Relaxed structures from a DFT study of an adlayer of CH3C on Pt(111)

They can include metastable forms and reference structures, such as a clean host or a free molecule. Learned potentials proposed many of the starting structures, and made any amorphous part.

A slab (C24H36Pt76), relaxed in rev-vdW-DF2 with the first 38 atoms held:
136
Lattice="12.1874 0 0 -6.0937 10.5546 0 0 0 22.5" pbc="T T F"
Pt 0 0 6
Pt 4.811 0.555 6
Pt 9.622 1.111 6
Pt 2.245 1.667 6
Pt 7.056 2.222 6
Pt -0.321 2.777 6
Pt 4.49 3.333 6
Pt 9.301 3.889 6
Pt 1.924 4.444 6
Pt 6.735 5 6
Pt -0.641 5.555 6
Pt 4.169 6.111 6
Pt -3.207 6.666 6
Pt 1.604 7.222 6
Pt 6.414 7.777 6
Pt -0.962 8.333 6
Pt 3.849 8.888 6
Pt -3.528 9.444 6
Pt 1.283 9.999 6
Pt 3.207 0.37 8.283
Pt 8.018 0.926 8.283
Pt 0.641 1.481 8.283
Pt 5.452 2.037 8.283
Pt 10.263 2.592 8.283
Pt 2.886 3.148 8.283
Pt 7.697 3.703 8.283
Pt 0.321 4.259 8.283
Pt 5.132 4.814 8.283
Pt -2.245 5.37 8.283
Pt 2.566 5.925 8.283
Pt 7.377 6.481 8.283
Pt 0 7.036 8.283
Pt 4.811 7.592 8.283
Pt -2.566 8.147 8.283
Pt 2.245 8.703 8.283
Pt -5.132 9.258 8.283
Pt -0.321 9.814 8.283
Pt 4.49 10.369 8.283
Pt 1.619 0.191 10.509
Pt 11.229 1.307 10.527
Pt 1.312 3.009 10.54
Pt 2.914 10.158 10.548
Pt 6.429 0.748 10.55
Pt 3.911 1.873 10.57
Pt 8.651 2.447 10.585
Pt -1.302 4.099 10.569
Pt 8.314 5.167 10.57
Pt -1.575 6.834 10.556
Pt -4.2 7.97 10.573
Pt 0.663 8.468 10.576
Pt 5.413 9.047 10.562
Pt -1.91 9.616 10.567
Pt 6.093 3.533 10.666
Pt 3.588 4.635 10.672
Pt 1.01 5.735 10.653
Pt 5.754 6.312 10.673
Pt 3.202 7.353 10.684
Pt 2.235 1.612 12.743
Pt -0.035 0.066 12.83
Pt 9.671 1.138 12.834
Pt -0.319 2.731 12.82
Pt -3.187 6.652 12.788
Pt 1.275 10.041 12.77
Pt 4.857 0.456 12.941
Pt -1.033 8.284 12.931
Pt -3.52 9.494 12.923
Pt 7.17 2.194 12.993
Pt 1.918 4.385 12.989
Pt 6.837 5.014 12.975
Pt -0.652 5.456 12.966
Pt 6.482 7.865 13.033
Pt 3.865 8.96 13.007
Pt 4.529 3.212 13.278
Pt 4.219 6.114 13.307
Pt 1.55 7.266 13.267
Pt 9.333 3.888 13.543
C 2.733 2.92 14.15
C -5.117 9.525 14.127
C 5.616 1.806 14.231
C -0.201 6.98 14.223
C 2.2 8.949 14.157
C -1.954 9.58 14.177
C 8.742 2.144 14.304
C -1.003 3.925 14.276
C 5.324 4.752 14.3
C 8.355 5.465 14.27
C 2.499 5.827 14.306
C 4.878 7.737 14.265
C 2.498 2.565 15.577
C 2.148 9.243 15.616
C -5.142 9.884 15.576
H 1.614 0.188 15.726
C 5.726 1.588 15.701
C -0.738 3.747 15.733
C 8.37 5.871 15.703
C -0.364 6.973 15.702
C -2.035 9.53 15.66
H 2.956 1.587 15.777
C 8.833 1.889 15.775
H 1.426 2.463 15.783
C 5.555 4.664 15.774
C 2.427 5.7 15.796
C 4.91 7.87 15.756
H 6.144 0.593 15.898
H 7.716 6.738 15.886
H 1.165 9.656 15.893
H 2.915 9.975 15.887
H 6.044 10.206 15.892
H 9.838 1.515 16.024
H -0.793 2.678 15.988
H 0.263 4.086 16.019
H 6.477 4.104 15.962
H -2.794 6.151 15.983
H -1.414 7.109 15.976
H -2.632 8.662 15.978
H 8.115 1.146 16.122
H 1.647 5.001 16.11
H 4.706 8.897 16.077
H -1.045 9.452 16.127
H -2.521 10.424 16.07
H 4.754 1.643 16.208
H 6.38 2.316 16.186
H 3.364 5.34 16.228
H -0.031 6.036 16.151
H 4.169 7.226 16.24
H 5.894 7.598 16.162
H 0.2 7.784 16.183
H 2.315 8.356 16.243
H -4.803 9.072 16.24
H 2.93 3.275 16.299
H 4.754 4.118 16.293
H 5.67 5.643 16.25
H 2.193 6.655 16.284
H 8.67 2.815 16.355
H -1.476 4.28 16.355
H 8.075 5.057 16.384

A slab (C24H36Pt76), relaxed in rev-vdW-DF2 with the first 38 atoms held:
136
Lattice="12.1874 0 0 -6.0937 10.5546 0 0 0 22.5" pbc="T T F"
Pt 0 0 6
Pt 4.811 0.555 6
Pt 9.622 1.111 6
Pt 2.245 1.667 6
Pt 7.056 2.222 6
Pt -0.321 2.777 6
Pt 4.49 3.333 6
Pt 9.301 3.889 6
Pt 1.924 4.444 6
Pt 6.735 5 6
Pt -0.641 5.555 6
Pt 4.169 6.111 6
Pt -3.207 6.666 6
Pt 1.604 7.222 6
Pt 6.414 7.777 6
Pt -0.962 8.333 6
Pt 3.849 8.888 6
Pt -3.528 9.444 6
Pt 1.283 9.999 6
Pt 3.207 0.37 8.283
Pt 8.018 0.926 8.283
Pt 0.641 1.481 8.283
Pt 5.452 2.037 8.283
Pt 10.263 2.592 8.283
Pt 2.886 3.148 8.283
Pt 7.697 3.703 8.283
Pt 0.321 4.259 8.283
Pt 5.132 4.814 8.283
Pt -2.245 5.37 8.283
Pt 2.566 5.925 8.283
Pt 7.377 6.481 8.283
Pt 0 7.036 8.283
Pt 4.811 7.592 8.283
Pt -2.566 8.147 8.283
Pt 2.245 8.703 8.283
Pt -5.132 9.258 8.283
Pt -0.321 9.814 8.283
Pt 4.49 10.369 8.283
Pt 8.323 5.163 10.514
Pt -4.169 7.976 10.502
Pt 5.423 9.076 10.524
Pt 2.901 10.227 10.539
Pt 1.61 0.203 10.561
Pt 6.41 0.759 10.568
Pt 11.251 1.317 10.588
Pt 3.876 1.872 10.591
Pt 8.666 2.42 10.583
Pt 1.292 3.006 10.604
Pt 6.071 3.522 10.64
Pt -1.257 4.089 10.636
Pt 5.719 6.257 10.571
Pt -1.529 6.84 10.551
Pt 3.19 7.354 10.621
Pt 0.669 8.492 10.589
Pt -1.917 9.639 10.577
Pt 3.514 4.588 10.705
Pt 1.015 5.734 10.688
Pt -3.171 6.715 12.694
Pt 2.253 1.633 12.825
Pt 6.368 7.725 12.771
Pt 3.857 8.911 12.829
Pt 1.285 10.08 12.825
Pt 4.815 0.505 12.948
Pt -1.027 8.383 12.936
Pt 6.093 10.473 12.934
Pt 7.151 2.228 12.962
Pt -0.314 2.684 13.004
Pt 9.359 3.937 13.012
Pt 6.856 5.056 12.957
Pt -0.652 5.551 13.018
Pt 4.203 6.135 13.04
Pt -3.587 9.419 12.972
Pt 9.667 1.113 13.055
Pt 1.564 7.33 13.265
Pt 4.592 3.291 13.356
Pt 1.922 4.44 13.384
C 8.484 5.43 14.105
C 2.34 8.991 14.124
C -5.22 9.06 14.115
C 11.331 1.158 14.235
C 5.634 1.82 14.245
C 8.697 2.451 14.221
C 5.314 4.934 14.248
C -0.193 7.109 14.236
C -2.023 9.64 14.19
C 2.843 2.896 14.274
C 0.15 4.175 14.286
C 2.664 6.043 14.358
C 8.685 5.744 15.551
C 6.811 8.804 15.575
C 2.498 9.34 15.567
H 2.73 10.409 15.644
C 11.419 0.95 15.706
C 5.829 1.57 15.702
C 2.691 2.545 15.713
C 8.716 2.615 15.7
C 5.517 5.008 15.723
H -3.358 6.826 15.667
C -0.354 7.206 15.71
C -2.19 9.612 15.668
H 6.54 0.742 15.845
C -0.049 4.139 15.771
C 2.802 6.203 15.845
H 5.745 8.66 15.816
H 3.201 1.604 15.935
H -2.601 5.253 15.937
H 7.331 7.879 15.857
H 0.283 0.949 16.031
H 1.639 2.405 15.978
H 9.669 3.048 16.029
H 7.933 3.313 16.016
H 6.364 4.368 16.002
H -1.398 7.068 16.01
H -2.619 8.653 15.988
H 3.321 8.781 16.041
H -2.905 10.388 15.978
H 4.899 10.527 15.965
H -1 4.602 16.059
H 5.745 6.034 16.056
H 3.734 6.724 16.1
H -0.037 8.197 16.064
H 4.899 1.298 16.209
H 8.557 1.67 16.241
H 6.216 2.451 16.227
H -0.067 3.116 16.154
H 7.85 5.454 16.198
H 1.583 9.147 16.151
H -4.982 9.616 16.205
H -1.252 9.763 16.218
H 10.88 1.697 16.297
H 4.657 4.639 16.293
H 0.754 4.657 16.314
H 0.231 6.464 16.256
H 1.988 6.8 16.267
H 3.111 3.309 16.392
H 2.803 5.24 16.375

A slab (C26H39Pt76), relaxed in rev-vdW-DF2 with the first 38 atoms held:
141
Lattice="12.1874 0 0 -6.0937 10.5546 0 0 0 22.5" pbc="T T F"
Pt 0 0 6
Pt 4.811 0.555 6
Pt 9.622 1.111 6
Pt 2.245 1.667 6
Pt 7.056 2.222 6
Pt -0.321 2.777 6
Pt 4.49 3.333 6
Pt 9.301 3.889 6
Pt 1.924 4.444 6
Pt 6.735 5 6
Pt -0.641 5.555 6
Pt 4.169 6.111 6
Pt -3.207 6.666 6
Pt 1.604 7.222 6
Pt 6.414 7.777 6
Pt -0.962 8.333 6
Pt 3.849 8.888 6
Pt -3.528 9.444 6
Pt 1.283 9.999 6
Pt 3.207 0.37 8.283
Pt 8.018 0.926 8.283
Pt 0.641 1.481 8.283
Pt 5.452 2.037 8.283
Pt 10.263 2.592 8.283
Pt 2.886 3.148 8.283
Pt 7.697 3.703 8.283
Pt 0.321 4.259 8.283
Pt 5.132 4.814 8.283
Pt -2.245 5.37 8.283
Pt 2.566 5.925 8.283
Pt 7.377 6.481 8.283
Pt 0 7.036 8.283
Pt 4.811 7.592 8.283
Pt -2.566 8.147 8.283
Pt 2.245 8.703 8.283
Pt -5.132 9.258 8.283
Pt -0.321 9.814 8.283
Pt 4.49 10.369 8.283
Pt 1.597 0.187 10.516
Pt 6.436 0.764 10.538
Pt -1.572 6.826 10.539
Pt -4.196 7.963 10.548
Pt -1.908 9.624 10.535
Pt 11.23 1.323 10.606
Pt 3.891 1.88 10.555
Pt 8.676 2.428 10.639
Pt 1.266 3.006 10.571
Pt 6.093 3.534 10.644
Pt -1.289 4.075 10.628
Pt 8.329 5.141 10.561
Pt 1 5.742 10.649
Pt 5.75 6.312 10.634
Pt 3.201 7.372 10.649
Pt 0.673 8.487 10.565
Pt 5.426 9.077 10.568
Pt 2.935 10.207 10.565
Pt 3.568 4.635 10.662
Pt 2.234 1.587 12.73
Pt -3.188 6.667 12.751
Pt 1.303 10.084 12.76
Pt 0.021 0.001 12.923
Pt 4.868 0.473 12.886
Pt 6.809 5.022 12.95
Pt -0.999 8.313 12.877
Pt -3.477 9.453 12.875
Pt 7.128 2.245 12.979
Pt 1.874 4.369 12.977
Pt -0.666 5.513 12.957
Pt 6.464 7.794 12.975
Pt 3.859 8.951 12.951
Pt 9.648 1.174 13.108
Pt -0.338 2.76 13.103
Pt 4.484 3.216 13.24
Pt 4.172 6.089 13.228
Pt 1.558 7.288 13.248
Pt 9.304 3.96 13.613
C 2.703 2.913 14.134
C 2.208 8.97 14.137
C -5.014 9.319 14.138
C -1.911 9.602 14.133
C 5.563 1.827 14.204
C -0.188 7.039 14.203
C 4.849 7.699 14.199
C 11.315 1.168 14.261
C 5.283 4.758 14.254
C 8.295 5.537 14.255
C 2.474 5.82 14.273
C 8.555 2.311 14.421
C -1.074 4.143 14.402
C 2.425 2.6 15.567
C 2.142 9.332 15.582
C -4.84 9.406 15.61
C -1.903 9.56 15.613
C 11.347 0.974 15.731
C 5.557 1.612 15.673
C 5.493 4.703 15.732
C 8.26 5.98 15.678
C -0.307 7.092 15.681
C 4.819 7.823 15.688
H 2.595 1.529 15.754
H 1.37 2.8 15.795
C 2.427 5.685 15.763
H 1.15 9.746 15.822
H 2.881 10.112 15.805
H 6.183 0.754 15.944
C 8.42 2.275 15.907
C -0.89 4.184 15.878
H 6.459 4.239 15.949
H -3.02 6.56 15.899
H 7.402 6.632 15.874
H -4.337 10.348 15.862
H 4.544 1.419 16.03
H -1.351 7.024 16.006
H -4.222 8.58 15.978
H -2.342 8.629 15.982
H 4.626 8.852 16.006
H -0.886 9.628 16.01
H 4.975 10.496 15.966
H 1.657 4.977 16.079
H 4.029 7.215 16.13
H 0.108 8.021 16.082
H -2.477 10.382 16.053
H 0.154 1.164 16.156
H 5.919 2.465 16.243
H 7.634 2.972 16.218
H 4.729 4.101 16.244
H 0.145 4.375 16.183
H 3.366 5.309 16.175
H 5.511 5.687 16.206
H 0.225 6.278 16.166
H 5.764 7.516 16.152
H 6.424 9.392 16.18
H 8.181 1.292 16.331
H 10.624 1.588 16.266
H -1.153 3.227 16.333
H 3.046 3.162 16.284
H -1.532 4.942 16.345
H 2.208 6.637 16.264
H 2.319 8.489 16.267
H 9.319 2.658 16.402
H 8.233 5.139 16.391

A slab (C26H39Pt76), relaxed in rev-vdW-DF2 with the first 38 atoms held:
141
Lattice="12.1874 0 0 -6.0937 10.5546 0 0 0 22.5" pbc="T T F"
Pt 0 0 6
Pt 4.811 0.555 6
Pt 9.622 1.111 6
Pt 2.245 1.667 6
Pt 7.056 2.222 6
Pt -0.321 2.777 6
Pt 4.49 3.333 6
Pt 9.301 3.889 6
Pt 1.924 4.444 6
Pt 6.735 5 6
Pt -0.641 5.555 6
Pt 4.169 6.111 6
Pt -3.207 6.666 6
Pt 1.604 7.222 6
Pt 6.414 7.777 6
Pt -0.962 8.333 6
Pt 3.849 8.888 6
Pt -3.528 9.444 6
Pt 1.283 9.999 6
Pt 3.207 0.37 8.283
Pt 8.018 0.926 8.283
Pt 0.641 1.481 8.283
Pt 5.452 2.037 8.283
Pt 10.263 2.592 8.283
Pt 2.886 3.148 8.283
Pt 7.697 3.703 8.283
Pt 0.321 4.259 8.283
Pt 5.132 4.814 8.283
Pt -2.245 5.37 8.283
Pt 2.566 5.925 8.283
Pt 7.377 6.481 8.283
Pt 0 7.036 8.283
Pt 4.811 7.592 8.283
Pt -2.566 8.147 8.283
Pt 2.245 8.703 8.283
Pt -5.132 9.258 8.283
Pt -0.321 9.814 8.283
Pt 4.49 10.369 8.283
Pt 1.596 0.186 10.515
Pt 6.438 0.764 10.537
Pt -1.574 6.826 10.542
Pt -4.196 7.959 10.548
Pt -1.909 9.624 10.534
Pt 11.233 1.325 10.611
Pt 3.891 1.881 10.553
Pt 8.681 2.426 10.642
Pt 1.264 3.007 10.567
Pt 6.094 3.531 10.642
Pt -1.288 4.077 10.634
Pt 8.329 5.138 10.562
Pt 0.996 5.743 10.649
Pt 5.75 6.31 10.632
Pt 3.2 7.37 10.648
Pt 0.672 8.487 10.564
Pt 5.428 9.076 10.567
Pt 2.937 10.209 10.564
Pt 3.567 4.636 10.662
Pt 2.23 1.587 12.727
Pt -3.194 6.656 12.755
Pt 1.305 10.082 12.756
Pt 4.865 0.478 12.882
Pt -1.004 8.322 12.877
Pt 3.86 8.946 12.943
Pt -3.48 9.447 12.873
Pt -6.064 10.552 12.928
Pt 7.137 2.229 12.977
Pt 1.868 4.37 12.967
Pt 6.802 5.012 12.95
Pt -0.682 5.524 12.971
Pt 6.457 7.783 12.967
Pt 9.68 1.158 13.121
Pt -0.34 2.785 13.113
Pt 4.484 3.218 13.231
Pt 4.167 6.083 13.24
Pt 1.554 7.286 13.239
Pt 9.284 3.935 13.617
C 2.703 2.917 14.124
C 2.211 8.966 14.13
C -5.016 9.297 14.135
C -1.918 9.614 14.132
C 5.565 1.832 14.198
C -0.189 7.056 14.207
C 4.845 7.697 14.197
C 11.365 1.19 14.27
C 5.28 4.751 14.261
C 8.288 5.522 14.255
C 2.461 5.816 14.268
C 8.564 2.266 14.421
C -1.106 4.16 14.418
C 2.419 2.61 15.558
C 2.151 9.33 15.575
C -4.842 9.353 15.608
C -1.911 9.6 15.612
C 11.511 1.072 15.743
H 2.562 1.534 15.744
C 5.567 1.646 15.671
C 5.489 4.691 15.741
C 8.255 5.964 15.68
C -0.297 7.146 15.684
C 4.808 7.844 15.684
H 1.37 2.835 15.787
C 2.384 5.664 15.755
H 1.171 9.773 15.811
H 2.911 10.088 15.801
H 6.078 0.717 15.944
C 8.46 2.123 15.9
C -1.02 4.255 15.905
H -3.048 6.583 15.889
H 7.37 6.574 15.89
H -4.266 10.244 15.88
H 0.376 0.95 16.013
H 6.458 4.235 15.962
H 1.558 5.005 16.04
H -1.341 7.133 16.016
H -4.287 8.479 15.967
H -2.394 8.701 16.007
H 4.656 8.889 15.978
H -0.892 9.627 16.009
H -2.438 10.464 16.031
H 10.953 0.209 16.139
H 4.548 1.592 16.066
H 3.991 7.268 16.124
H 0.15 8.072 16.055
H 7.908 1.237 16.219
H 6.068 2.452 16.203
H 4.73 4.077 16.246
H -1.428 5.209 16.246
H 3.294 5.228 16.174
H 5.484 5.674 16.218
H 0.213 6.33 16.19
H 5.735 7.506 16.162
H 6.417 9.402 16.17
H -1.014 1.955 16.283
H 3.05 3.156 16.276
H -0.006 4.148 16.319
H 2.218 6.622 16.267
H 2.301 8.482 16.261
H 9.449 2.043 16.358
H 7.981 3.008 16.351
H -1.658 3.508 16.389
H 8.275 5.122 16.392

A slab (C26H39Pt76), relaxed in rev-vdW-DF2 with the first 38 atoms held:
141
Lattice="12.1874 0 0 -6.0937 10.5546 0 0 0 22.5" pbc="T T F"
Pt 0 0 6
Pt 4.811 0.555 6
Pt 9.622 1.111 6
Pt 2.245 1.667 6
Pt 7.056 2.222 6
Pt -0.321 2.777 6
Pt 4.49 3.333 6
Pt 9.301 3.889 6
Pt 1.924 4.444 6
Pt 6.735 5 6
Pt -0.641 5.555 6
Pt 4.169 6.111 6
Pt -3.207 6.666 6
Pt 1.604 7.222 6
Pt 6.414 7.777 6
Pt -0.962 8.333 6
Pt 3.849 8.888 6
Pt -3.528 9.444 6
Pt 1.283 9.999 6
Pt 3.207 0.37 8.283
Pt 8.018 0.926 8.283
Pt 0.641 1.481 8.283
Pt 5.452 2.037 8.283
Pt 10.263 2.592 8.283
Pt 2.886 3.148 8.283
Pt 7.697 3.703 8.283
Pt 0.321 4.259 8.283
Pt 5.132 4.814 8.283
Pt -2.245 5.37 8.283
Pt 2.566 5.925 8.283
Pt 7.377 6.481 8.283
Pt 0 7.036 8.283
Pt 4.811 7.592 8.283
Pt -2.566 8.147 8.283
Pt 2.245 8.703 8.283
Pt -5.132 9.258 8.283
Pt -0.321 9.814 8.283
Pt 4.49 10.369 8.283
Pt 1.614 0.194 10.532
Pt 6.431 0.754 10.535
Pt 8.312 5.164 10.523
Pt -1.548 6.825 10.537
Pt -4.204 7.978 10.534
Pt -1.897 9.623 10.539
Pt 11.246 1.304 10.564
Pt 3.882 1.887 10.571
Pt 8.665 2.415 10.581
Pt 1.297 3.014 10.582
Pt 6.067 3.54 10.627
Pt -1.275 4.082 10.614
Pt 5.73 6.3 10.642
Pt 0.683 8.464 10.563
Pt 5.425 9.06 10.56
Pt 2.935 10.191 10.567
Pt 1.024 5.73 10.687
Pt 3.203 7.351 10.656
Pt 3.535 4.621 10.81
Pt -3.187 6.714 12.705
Pt 2.238 1.594 12.774
Pt 1.284 10.029 12.759
Pt 4.881 0.489 12.894
Pt 7.135 2.209 12.935
Pt -0.398 2.672 12.934
Pt 6.819 5.038 12.944
Pt -0.967 8.318 12.889
Pt -3.442 9.459 12.881
Pt -6.049 10.517 12.905
Pt 9.627 1.082 13.037
Pt -0.697 5.523 12.974
Pt 6.474 7.79 12.986
Pt 3.86 8.913 12.956
Pt 9.297 3.932 13.086
Pt 4.527 3.212 13.28
Pt 1.827 4.342 13.324
Pt 4.196 6.071 13.28
Pt 1.571 7.256 13.339
C 8.416 5.452 14.12
C -4.98 9.308 14.139
C -1.877 9.607 14.141
C 11.287 1.15 14.197
C 5.622 1.813 14.224
C 8.66 2.394 14.232
C 2.791 2.835 14.239
C 0.042 4.133 14.244
C -0.202 7.038 14.239
C 4.877 7.697 14.22
C 2.22 8.967 14.159
C 5.333 4.752 14.289
C 2.546 5.864 14.435
C 8.475 5.833 15.559
C -4.787 9.41 15.609
C 2.177 9.361 15.597
C -1.844 9.566 15.62
C 11.345 0.976 15.669
C 5.749 1.593 15.688
C 2.623 2.492 15.682
C 8.636 2.493 15.714
C -0.333 4.065 15.689
C -0.278 7.09 15.723
C 4.901 7.859 15.703
H -1.359 4.437 15.815
C 5.577 4.716 15.761
H -2.772 6.361 15.751
H 7.653 6.522 15.797
H 2.842 10.217 15.772
H -4.239 10.331 15.834
H 6.437 0.764 15.888
H 2.919 1.451 15.867
C 2.57 5.776 15.936
H 1.161 9.677 15.875
H 4.878 10.532 15.924
H 0.185 1.054 16.047
H 1.575 2.586 15.986
H 7.812 3.136 16.036
H 6.544 4.254 15.968
H -4.198 8.56 15.979
H -2.265 8.629 16
H 4.748 8.901 15.996
H -0.819 9.653 15.993
H -0.293 3.046 16.07
H 9.547 2.966 16.097
H -1.289 6.945 16.122
H 5.856 7.536 16.136
H 0.093 8.045 16.104
H -2.415 10.381 16.074
H 4.79 1.362 16.155
H 8.501 1.522 16.212
H 10.72 1.673 16.229
H 6.136 2.463 16.218
H 5.618 5.71 16.215
H 0.345 6.326 16.175
H 4.112 7.291 16.193
H 6.486 9.447 16.195
H 4.821 4.128 16.301
H 1.923 4.975 16.309
H 8.427 4.987 16.259
H 3.562 5.536 16.32
H 2.465 8.557 16.29
H 3.219 3.13 16.355
H 0.302 4.647 16.363
H 2.247 6.703 16.431

A slab (C26H39Pt76), relaxed in rev-vdW-DF2 with the first 38 atoms held:
141
Lattice="12.1874 0 0 -6.0937 10.5546 0 0 0 22.5" pbc="T T F"
Pt 0 0 6
Pt 4.811 0.555 6
Pt 9.622 1.111 6
Pt 2.245 1.667 6
Pt 7.056 2.222 6
Pt -0.321 2.777 6
Pt 4.49 3.333 6
Pt 9.301 3.889 6
Pt 1.924 4.444 6
Pt 6.735 5 6
Pt -0.641 5.555 6
Pt 4.169 6.111 6
Pt -3.207 6.666 6
Pt 1.604 7.222 6
Pt 6.414 7.777 6
Pt -0.962 8.333 6
Pt 3.849 8.888 6
Pt -3.528 9.444 6
Pt 1.283 9.999 6
Pt 3.207 0.37 8.283
Pt 8.018 0.926 8.283
Pt 0.641 1.481 8.283
Pt 5.452 2.037 8.283
Pt 10.263 2.592 8.283
Pt 2.886 3.148 8.283
Pt 7.697 3.703 8.283
Pt 0.321 4.259 8.283
Pt 5.132 4.814 8.283
Pt -2.245 5.37 8.283
Pt 2.566 5.925 8.283
Pt 7.377 6.481 8.283
Pt 0 7.036 8.283
Pt 4.811 7.592 8.283
Pt -2.566 8.147 8.283
Pt 2.245 8.703 8.283
Pt -5.132 9.258 8.283
Pt -0.321 9.814 8.283
Pt 4.49 10.369 8.283
Pt 11.205 1.307 10.539
Pt -1.251 4.052 10.523
Pt 8.34 5.221 10.542
Pt 0.631 8.538 10.542
Pt 1.66 0.218 10.581
Pt 8.628 2.353 10.562
Pt 1.356 2.961 10.628
Pt 6.062 3.486 10.568
Pt 0.991 5.697 10.559
Pt 5.738 6.303 10.558
Pt -1.597 6.846 10.556
Pt 3.225 7.391 10.573
Pt -4.174 7.984 10.565
Pt 5.432 9.072 10.551
Pt -1.908 9.639 10.62
Pt 2.88 10.192 10.622
Pt 6.395 0.732 10.657
Pt 3.891 1.852 10.67
Pt 3.547 4.619 10.762
Pt 9.299 3.869 12.732
Pt 6.761 4.988 12.746
Pt 1.554 7.28 12.736
Pt 6.097 10.535 12.767
Pt -0.333 2.686 12.882
Pt -0.726 5.478 12.875
Pt 6.403 7.804 12.912
Pt -3.557 9.341 12.949
Pt 2.239 1.635 13.023
Pt 7.139 2.208 12.987
Pt -0.999 8.167 12.954
Pt 3.831 9.001 12.964
Pt 1.324 9.984 12.983
Pt -3.284 6.571 13.052
Pt 1.86 4.477 13.194
Pt 4.176 6.186 13.224
Pt 4.815 0.404 13.283
Pt 4.532 3.295 13.261
Pt 9.652 1.176 13.529
C 3.047 0.232 14.245
C -0.674 1.184 14.22
C 0.116 4.178 14.164
C 5.367 4.872 14.17
C 2.398 6.157 14.154
C -1.627 6.692 14.198
C 4.856 7.802 14.219
C -4.253 7.903 14.206
C -0.211 9.524 14.218
C 5.614 1.941 14.306
C 8.658 2.74 14.258
C 2.831 3.118 14.307
C 2.812 10.098 14.367
C -0.098 4.06 15.628
C 5.795 4.963 15.588
C 2.17 6.529 15.573
C 2.865 0.138 15.717
C -0.319 1.024 15.654
C 8.704 3.169 15.689
H 6.369 5.88 15.731
C -1.598 6.592 15.679
H 2.238 7.616 15.659
C -4.293 7.904 15.69
C 4.886 7.986 15.693
C -0.121 9.258 15.677
C 5.763 1.787 15.789
C 2.852 3.234 15.805
H 6.481 4.153 15.834
H 8.544 4.255 15.778
H 0.695 1.38 15.859
H -1.161 4.136 15.863
H 1.162 6.262 15.901
H 0.42 8.323 15.852
H 5.33 8.954 15.946
C 2.773 10.121 15.864
H 5.772 10.513 15.917
H 6.72 1.304 16.007
H 0.249 3.1 15.993
H -2.251 5.78 16.03
H -4.242 10.371 15.965
H 9.684 2.926 16.123
H 2.808 4.288 16.095
H -0.588 6.412 16.054
H 7.758 6.889 16.091
H 3.888 7.989 16.122
H -3.369 8.287 16.118
H 7.101 8.544 16.078
H -1.113 9.133 16.123
H 8.281 0.438 16.193
H 3.042 1.082 16.233
H 4.988 1.139 16.212
H 3.767 2.83 16.247
H 0.434 4.806 16.227
H 5.449 7.22 16.229
H -1.933 7.505 16.168
H -2.544 9.964 16.167
H 0.374 10.046 16.244
H 11.163 1.53 16.334
H 2.005 2.744 16.299
H 7.961 2.665 16.32
H 4.957 4.955 16.307
H 2.891 6.092 16.285
H 3.776 10.268 16.275
H 5.743 2.722 16.355
H 2.341 9.239 16.353
